Relaxed structures: amorphous Si70Ca24B6 oxynitride with 68% N

A learned potential made each cell by melting and quenching, and DFT then relaxed it at 0 K.

A cell of the glass, with its volume free (B3Ca10N39O18Si31), relaxed in r2SCAN+rVV10:
101
Lattice="10.8531 0 0 0 10.8531 0 0 0 10.8531" pbc="T T T"
N 9.043 2.634 0.138
N 7.901 7.318 0.123
O 1.264 4.51 0.335
N 5.362 3.358 0.378
Si 0.864 1.348 0.48
B 9.021 1.305 0.524
Si 4.42 4.875 0.54
O 3.563 8.122 0.632
N 7.609 0.643 0.681
Si 3.811 0.326 0.757
N 10.205 0.486 0.891
N 5.476 6.182 0.948
Si 0.255 5.719 0.994
N 0.416 7.347 1.144
O 6.356 9.124 1.105
B 4.398 2.853 1.361
N 7.96 4.746 1.447
Si 7.154 6.253 1.41
Si 1.729 3.78 1.736
N 1.393 2.177 1.808
N 3.514 3.976 1.765
Si 7.265 10.269 1.839
N 4.406 1.552 1.888
Ca 7.116 2.638 2.048
N 3.782 10.128 2.123
Si 3.708 8.442 2.26
O 0.5 9.658 2.548
Si 10.076 10.707 2.539
N 0.7 4.918 2.585
Si 0.653 7.983 2.69
N 8.588 9.93 2.848
N 7.299 6.778 3.047
N 2.324 7.898 3.022
Si 4.687 0.35 3.136
N 6.324 10.797 3.164
Ca 8.933 5.089 3.502
N 4.67 7.817 3.641
Ca 1.794 0.737 3.798
N 10.351 0.97 3.754
N 10.728 7.171 3.924
Si 6.354 7.772 3.926
O 5.941 2.736 4.009
Ca 3.895 3.67 4.171
Si 0.742 5.719 4.154
Si 7.544 10.224 4.279
Si 3.082 7.527 4.496
O 4.045 0.467 4.57
O 8.379 2.979 4.554
N 2.429 5.853 4.817
Si 9.43 1.648 4.914
N 7.113 8.77 5.071
Si 6.954 2.213 5.154
O 2.373 2.382 5.168
N 10.519 4.948 5.202
N 7.945 0.723 5.278
N 2.801 8.605 5.761
Ca 9.47 7.075 5.901
O 10.298 2.228 6.191
Si 10.554 3.913 6.497
N 3.859 4.158 6.505
Si 2.489 5.312 6.503
Ca 3.832 10.544 6.621
N 6.217 2.463 6.678
Si 2.562 2.758 6.736
Si 1.646 8.001 6.811
N 0.058 8.469 6.852
O 6.639 5.084 7.027
N 1.389 3.997 7.054
Si 5.433 3.965 7.154
O 5.926 0.104 7.389
Ca 7.553 9.399 7.363
N 2.135 6.585 7.535
N 9.349 4.171 7.627
B 6.238 1.375 7.688
N 2.771 1.502 7.827
Si 8.025 5.142 8.058
O 9.416 10.479 8.064
N 8.447 6.795 8.243
Si 10.634 9.414 8.217
Ca 9.39 1.908 8.513
N 1.3 10.048 8.644
O 5.074 3.713 8.705
Si 1.862 0.742 9.024
N 6.715 1.684 9.081
Ca 1.353 5.15 9.138
O 10.214 8.332 9.541
N 7.498 4.405 9.57
O 7.157 9.761 9.6
O 0.631 1.768 9.687
Si 6.239 3.28 9.722
O 5.428 7.917 9.692
Si 9.168 7.022 9.787
Si 6.58 0.37 10.152
N 3.541 5.678 10.196
O 5.003 0.139 10.5
N 9.925 5.539 10.505
Si 6.749 8.442 10.502
Si 4.442 7.01 10.633
N 2.346 0.462 10.759
Si 8.696 4.281 10.831
Ca 1.263 9.033 10.781

A cell of the glass, with its volume free (B3Ca11N39O19Si31), relaxed in r2SCAN+rVV10:
103
Lattice="10.9496 0 0 0 10.9496 0 0 0 10.9496" pbc="T T T"
Si 6.897 5.904 0.049
N 1.428 8.072 0.116
N 8.604 5.959 0.168
Si 0.962 2.244 0.38
O 7.921 2.036 0.563
O 7.62 10.455 0.64
O 5.938 8.053 0.722
B 0.169 0.049 0.788
N 1.411 0.737 0.982
Si 6.746 0.973 0.956
Ca 3.657 0.493 1.333
N 5.988 5.16 1.25
Si 9.439 2.042 1.358
O 1.508 5.05 1.374
N 3.358 7.344 1.44
N 9.989 0.245 1.738
N 0.001 3.109 1.657
B 0.225 4.496 1.723
O 9.378 8.346 1.702
Si 9.043 6.629 1.76
Si 8.769 9.945 1.842
Si 4.834 8.015 1.938
Si 1.843 8.142 1.912
N 10.319 5.542 2.344
N 5.982 0.942 2.48
N 4.686 9.611 2.491
N 1.986 9.62 2.652
O 8.764 2.423 2.84
Si 6.43 5.694 2.86
N 7.912 6.46 2.946
Ca 3.309 5.465 3.056
N 7.817 9.992 3.184
Si 6.172 10.322 3.154
N 5.296 7.052 3.256
N 1.411 7.151 3.398
Ca 0.843 0.566 3.519
Si 0.299 5.918 3.692
Si 3.315 9.829 3.669
Ca 6.913 2.389 3.99
O 1.332 4.567 4.144
N 6.047 4.597 4.117
N 3.226 0.454 4.257
Ca 9.955 3.345 4.349
Ca 8.018 8.204 4.446
Si 5.109 7.884 4.782
N 3.485 8.497 4.813
N 5.893 9.486 4.756
Si 2.052 7.628 5.041
O 0.538 2.103 5.332
N 10.587 5.697 5.312
Si 6.396 5.28 5.63
O 0.792 8.419 5.673
Si 1.226 5.11 5.787
Si 3.363 0.736 5.918
N 2.46 6.219 5.906
N 6.019 6.948 5.869
N 8.477 1.986 5.975
Si 6.084 10.466 6.087
N 8.057 4.916 6.258
O 2.875 2.244 6.442
N 9.17 7.816 6.434
N 10.29 10.51 6.363
Si 9.373 6.128 6.476
N 4.916 0.526 6.609
Si 8.827 0.458 6.725
Si 1.268 2.414 6.736
Si 10.525 8.804 6.702
O 2.239 10.727 6.692
O 5.447 4.464 6.751
N 7.497 10.356 6.903
Si 8.321 3.299 7.052
N 1.117 4.115 7.201
Si 0.792 10.773 7.425
Ca 7.201 7.741 7.71
B 5.705 3.6 7.793
Ca 3.511 5.238 7.813
O 6.942 3.011 7.959
N 0.661 1.418 8.05
N 9.838 5.865 8.077
N 9.617 3.272 8.188
N 0.49 9.259 8.233
O 8.993 0.758 8.442
Si 10.775 4.496 8.368
O 4.729 3.309 8.65
Ca 5.945 0.902 8.678
Si 10.156 1.831 8.946
O 6.348 9.228 9.245
N 6.248 6.506 9.569
Ca 8.569 9.841 9.661
Si 9.817 6.282 9.805
N 9.814 7.921 9.835
O 3.989 8.223 9.87
Si 0.292 8.774 9.921
N 0.193 5.061 9.959
Si 5.61 8.032 10.042
N 2.972 5.72 10.059
N 10.354 1.972 10.583
O 10.808 10.184 10.644
N 2.238 3.127 10.673
Si 1.743 4.744 10.675
Si 2.926 7.268 10.702
Ca 4.575 3.663 10.778
O 5.5 1.221 10.854

A cell of the glass, with its volume free (B2Ca11N38O17Si30), relaxed in r2SCAN+rVV10:
98
Lattice="10.5492 0 0 0 10.5492 0 0 0 10.5492" pbc="T T T"
N 1.981 1.553 0.061
Si 8.186 2.385 0.455
N 1.037 3.788 0.576
N 4.726 4.73 0.57
N 6.581 2.809 0.748
Si 10.079 4.572 0.729
Si 0.578 8.335 0.678
O 0.149 9.937 0.668
Ca 4.306 2.247 0.818
Si 6.368 4.538 0.85
O 4.994 10.175 0.984
O 8.457 0.904 1.273
Si 1.423 2.244 1.539
N 8.991 3.507 1.52
Ca 2.866 5.68 1.646
Si 9.814 0.168 1.798
Ca 7.929 7.48 1.793
N 9.661 5.773 2.033
N 1.084 7.859 2.3
O 2.666 2.727 2.443
N 6.843 5.1 2.436
Si 5.022 9.394 2.457
N 0.32 1.259 2.617
N 6.031 8.039 2.68
N 3.713 8.287 2.721
O 9.169 9.456 2.721
Si 8.463 4.636 2.758
B 4.81 7.245 2.914
Si 0.278 6.507 3.058
Ca 6.905 1.826 3.15
B 5.568 4.889 3.246
N 4.566 5.919 3.323
O 1.299 5.333 3.5
Si 2.262 8.638 3.495
N 5.209 0.016 3.645
N 5.266 3.564 3.705
N 2.298 10.367 3.911
Ca 2.977 3.971 4.246
Si 0.842 0.774 4.276
Si 9.395 8.939 4.294
N 8.635 4.456 4.402
N 10.161 7.345 4.399
Si 3.841 0.241 4.639
O 8.033 8.539 5.026
N 10.199 10.238 5.045
O 4 1.786 5.123
N 2.228 7.896 5.092
Ca 5.95 8.607 5.057
Si 5.265 2.884 5.241
N 1.064 2.088 5.352
Ca 0.082 4.135 5.355
N 6.881 2.496 5.547
Si 7.736 3.944 5.744
Si 0.748 7.359 5.751
O 6.65 5.308 6.075
N 4.014 9.781 6.119
O 4.586 6.933 6.212
Ca 8.591 6.671 6.27
O 0.861 5.868 6.381
Si 3.349 8.14 6.406
N 4.381 3.894 6.45
Si 5.147 5.436 6.776
Si 10.047 9.823 6.812
Si 1.162 1.857 7.019
N 8.829 3.948 7.05
N 10.474 8.2 6.961
O 6.139 9.376 7.4
O 0.567 0.381 7.451
O 2.705 1.596 7.494
Si 4.868 10.465 7.495
N 8.641 10.111 7.648
N 5.264 1.527 7.653
Ca 7.568 1.645 7.657
Si 4 2.631 7.689
N 2.755 8.067 7.944
N 0.683 3.07 8.221
Si 7.528 9.14 8.327
N 5.235 5.527 8.475
Ca 0.849 6.529 8.512
N 7.628 7.382 8.544
Si 9.541 3.603 8.555
N 3.376 3.414 9.1
O 4.273 10.177 9.058
Ca 1.896 10.324 9.175
Si 6.162 6.678 9.346
N 8.802 2.416 9.472
Si 3.226 7.553 9.464
Si 4.021 4.914 9.614
N 9.694 5.071 9.579
Si 1.731 2.975 9.667
N 2.737 5.995 9.811
Si 8.706 6.509 9.757
O 6.903 9.695 9.79
N 4.944 7.815 9.923
Si 5.32 9.46 10.107
N 9.843 7.565 10.448
O 2.051 8.427 10.402
N 7.206 5.896 10.483

A cell of the glass, with its volume free (B2Ca10N38O18Si31), relaxed in r2SCAN+rVV10:
99
Lattice="10.6925 0 0 0 10.6925 0 0 0 10.6925" pbc="T T T"
B 9.609 0.19 0.376
Si 1.821 8.887 0.376
N 4.033 6.601 0.468
Si 2.179 3.661 0.846
Si 4.589 8.17 0.787
Ca 7.717 2.119 1
Ca 5.289 4.663 1.062
Si 8.027 5.795 1.113
O 8.917 7.222 1.135
N 8.976 4.407 1.197
N 3.241 9.134 1.2
O 0.609 3.491 1.254
Ca 7.259 9.293 1.262
O 0.673 8.297 1.37
N 9.233 10.689 1.601
N 3.189 3.989 2.144
Si 10.241 7.408 2.1
O 6.457 0.447 2.153
Si 10.304 4.36 2.278
N 5.484 8.162 2.272
O 6.297 2.996 2.444
O 6.981 5.83 2.376
N 0.24 5.936 2.58
Ca 2.728 6.443 2.636
O 4.21 1.429 3.021
Si 5.893 1.587 3.122
Si 6.112 6.945 3.247
Si 9.537 10.186 3.219
Si 3.316 2.805 3.336
Ca 3.899 9.795 3.262
N 9.714 8.423 3.394
O 1.885 2.171 3.69
N 10.116 3.321 3.668
O 4.862 5.893 3.714
N 10.651 0.4 3.992
O 8.116 10.055 4.112
Si 0.389 1.974 4.25
N 7.078 7.412 4.518
O 2.294 8.476 4.529
Si 8.339 8.48 4.629
N 4.112 3.338 4.782
B 9.397 3.885 4.799
Ca 0.22 6.881 4.822
N 6.125 1.404 4.858
Si 4.173 5.03 4.952
O 2.643 5.569 4.972
O 9.665 5.13 5.273
N 8.558 3.04 5.664
Si 4.751 2.072 5.79
Ca 0.448 9.959 5.902
N 0.523 2.11 6.041
Ca 7.664 5.787 6.033
Si 2.68 8.003 6.04
Si 7.306 1.918 6.061
O 4.261 7.597 6.109
N 9.2 8.273 6.079
O 5.18 5.274 6.267
N 3.447 1.016 6.357
N 1.327 7.209 6.794
Si 9.674 2.471 6.924
Ca 1.441 4.897 6.862
N 5.93 2.535 6.989
Si 1.981 1.89 7.058
N 8.451 1.188 7.269
Si 4.723 6.533 7.287
N 2.564 9.281 7.255
Si 3.791 10.437 7.542
N 2.677 3.25 7.703
Si 9.105 8.322 7.755
N 5.42 9.947 7.757
N 6.231 7.074 7.971
O 10.097 3.534 8.05
O 7.184 4.593 8.127
Si 1.471 8.211 8.152
N 1.294 0.95 8.336
Si 5.903 3.571 8.283
N 3.514 6.092 8.272
O 8.813 6.721 8.347
N 10.615 9.074 8.283
Si 6.255 8.689 8.539
N 7.897 9.277 8.53
Si 8.008 0.34 8.743
Si 7.331 6.089 8.904
Si 0.235 10.549 9.083
N 3.76 0.374 9.185
Si 3.195 3.562 9.256
N 4.879 3.715 9.515
Si 5.367 10.656 9.492
N 9.476 0.526 9.736
N 6.751 0.921 9.728
N 1.888 7.73 9.736
Si 2.308 0.908 9.826
Si 3.013 6.352 9.845
Ca 10.39 4.563 9.944
N 2.229 4.798 10.177
N 5.587 9.009 10.186
N 2.594 2.39 10.497
N 7.068 5.873 10.472
N 1.225 10.402 10.488

A cell of the glass, with its volume free (B3Ca11N39O19Si31), relaxed in r2SCAN+rVV10:
103
Lattice="10.8356 0 0 0 10.8356 0 0 0 10.8356" pbc="T T T"
Si 6.387 9.056 0.191
N 8.149 9.122 0.245
N 4.076 5.601 0.286
Si 8.235 5.041 0.438
N 7.841 1.102 0.702
O 5.579 1.93 0.705
Ca 3.342 9.473 0.76
Si 5.483 6.301 0.911
N 1.989 0.689 1.105
Ca 0.737 4.158 1.071
Si 0.628 10.624 1.056
N 6.684 5.081 1.31
O 5.536 9.585 1.402
N 0.681 9.049 1.509
N 9.453 4.95 1.597
Ca 9.682 7.536 1.816
B 8.521 1.532 1.98
O 2.632 3.112 2.148
O 9.313 0.445 2.512
Si 2.44 1.466 2.495
N 5.318 6.687 2.64
N 8.37 2.7 2.73
N 3.071 8.408 2.881
Ca 5.88 1.82 3.016
Si 6.206 5.129 2.995
Si 1.408 8.558 2.969
O 3.778 0.88 3.134
Si 9.044 4.2 3.059
Si 3.316 4.102 3.302
N 2.587 5.651 3.291
Ca 6.705 8.724 3.289
N 4.973 4.045 3.511
Si 3.771 6.97 3.465
N 0.379 7.256 3.619
N 1.118 1.52 3.697
N 0.057 4.38 3.677
N 9.02 8.965 3.781
N 7.737 5.153 3.92
Si 8.806 10.663 3.991
N 7.183 0.157 4.237
Si 1.06 5.795 4.227
N 0.93 9.568 4.326
Si 0.851 3.06 4.404
Si 10.367 8.455 4.629
O 2.46 3.493 4.696
Ca 3.449 10.184 4.671
Si 0.681 0.309 4.844
N 4.126 6.975 5.119
O 5.451 9.306 5.157
N 9.863 0.451 5.28
O 6.906 7.289 5.401
Si 7.455 5.69 5.56
Si 6.242 10.78 5.597
O 4.985 0.952 5.716
O 10.746 2.837 5.745
Si 5.371 7.757 5.815
N 1.269 5.849 5.938
Ca 3.995 4.857 5.988
O 6.175 4.918 6.197
N 1.749 0.455 6.285
N 10.266 8.065 6.272
Si 9.599 1.73 6.4
N 8.706 5.657 6.71
N 8.05 1.998 6.902
Si 0.87 7.216 6.865
N 2.144 8.36 7.175
N 6.767 10.434 7.207
Ca 10.773 4.415 7.446
Si 9.218 7.148 7.36
N 5.218 8.008 7.501
Si 1.989 10.017 7.513
Si 1.326 1.495 7.645
Ca 4.683 1.245 7.918
N 10.529 1.834 7.913
Ca 7.223 3.918 7.875
O 2.258 2.793 7.982
O 3.585 10.077 8.04
Si 7.584 0.895 8.126
Si 6.547 8.978 8.092
Si 3.658 8.366 8.185
O 4.433 3.611 8.294
N 10.722 6.767 8.287
N 7.98 7.985 8.354
B 3.122 3.854 8.465
N 1.231 0.072 8.74
O 2.588 5.044 8.884
N 8.806 0.044 8.976
Si 10.428 0.535 9.096
N 6.558 1.629 9.293
O 5.985 9.613 9.532
O 10.716 4.406 9.739
N 3.272 7.823 9.687
Si 10.698 6.014 9.821
O 7.686 4.304 9.958
Si 8.035 7.642 10.044
Si 2.89 6.255 10.14
Ca 5.432 3.773 10.461
N 9.154 6.5 10.506
O 1.27 6.27 10.741
Si 8.697 10.717 10.714
N 10.353 0.308 10.794
B 6.64 1.544 10.769
N 6.444 7.359 10.771

A cell of the glass, with its volume free (B3Ca10N39O18Si31), relaxed in r2SCAN+rVV10:
101
Lattice="10.7487 0 0 0 10.7487 0 0 0 10.7487" pbc="T T T"
Si 9.56 8.481 0.103
Si 2.164 3 0.297
Ca 7.581 6.197 0.571
N 0.369 8.849 0.647
Si 2.093 8.302 0.754
B 7.276 9.277 0.792
Ca 4.301 5.535 1.026
Si 0.843 10.463 0.968
N 7.373 10.74 0.952
Si 3.687 0.445 1.146
O 2.657 1.704 1.126
Si 1.307 5.765 1.269
N 2.471 9.945 1.325
N 8.268 8.394 1.409
N 2.036 4.195 1.555
Ca 9.214 2.586 1.799
N 2.391 6.976 1.776
O 10.528 6.02 1.855
O 0.057 0.637 2.036
N 4.95 0.912 2.261
O 5.916 6.504 2.328
Si 6.612 0.357 2.42
N 5.45 3.971 2.412
N 8.169 4.872 2.582
Si 5.444 2.447 3.03
N 7.127 1.861 3.093
Si 1.614 3.577 3.138
Si 6.521 5.162 3.063
Si 9.703 5.305 3.12
O 10.697 3.959 3.206
Si 8.322 8.668 3.16
O 9.943 8.834 3.347
N 7.006 9.805 3.439
Si 0.442 0.905 3.687
N 1.665 2.05 3.742
Ca 3.6 7.434 3.837
O 2.789 4.445 3.892
N 9.599 1.308 4.182
Si 8.134 1.892 4.457
Si 0.338 8.857 4.52
N 1.101 10.332 4.518
O 4.925 2.27 4.6
N 9.911 6.156 4.592
O 6.493 5.409 4.726
N 7.849 7.91 4.676
N 1.35 7.379 4.934
B 0.553 6.101 5.04
Si 6.685 9.172 5.076
N 4.994 8.86 5.327
Ca 2.946 1.083 5.367
Si 2.815 4.758 5.494
N 3.902 6.006 5.629
N 1.089 4.959 5.682
Si 9.106 7.273 5.673
N 7.504 2.397 5.882
Si 5.42 5.474 5.944
Si 5.789 2.414 6.014
N 10.304 8.613 6.096
Ca 9.699 0.273 6.37
N 7.364 10.004 6.418
O 5.523 3.941 6.537
O 0.221 2.118 6.578
N 2.839 3.391 6.619
Si 1.019 3.487 6.66
Si 1.164 7.966 6.656
Si 4.171 8.868 6.769
N 2.529 8.969 7.001
N 5.17 1.249 7.053
N 8.778 6.557 7.165
O 5.943 6.234 7.361
Si 6.237 10.74 7.421
Ca 7.864 4.298 7.454
N 0.805 6.988 8.03
N 5.144 9.391 8.094
N 1.112 4.066 8.232
Si 2.809 3.982 8.334
Ca 7.289 7.978 8.353
Si 9.866 6.53 8.477
N 3.484 5.586 8.625
Si 5.234 5.602 8.798
O 6.073 4.212 9.024
O 9.578 4.875 9.019
N 6.814 0.26 9.069
Ca 2.465 10.126 9.094
Si 2.124 6.644 9.193
Ca 5.26 2.2 9.378
Si 0.268 4.355 9.617
N 3.203 3.11 9.726
Si 5.503 9.973 9.709
N 9.15 7.251 9.816
O 9.025 9.786 9.945
O 5.723 6.509 10.013
N 2.707 8.021 9.955
Si 8.135 0.397 10.176
N 9.091 1.751 10.205
O 0.626 0.565 10.272
B 10.502 1.731 10.273
N 1.146 5.677 10.304
N 4.332 0.155 10.367
N 0.425 2.967 10.623
O 6.342 8.844 10.615
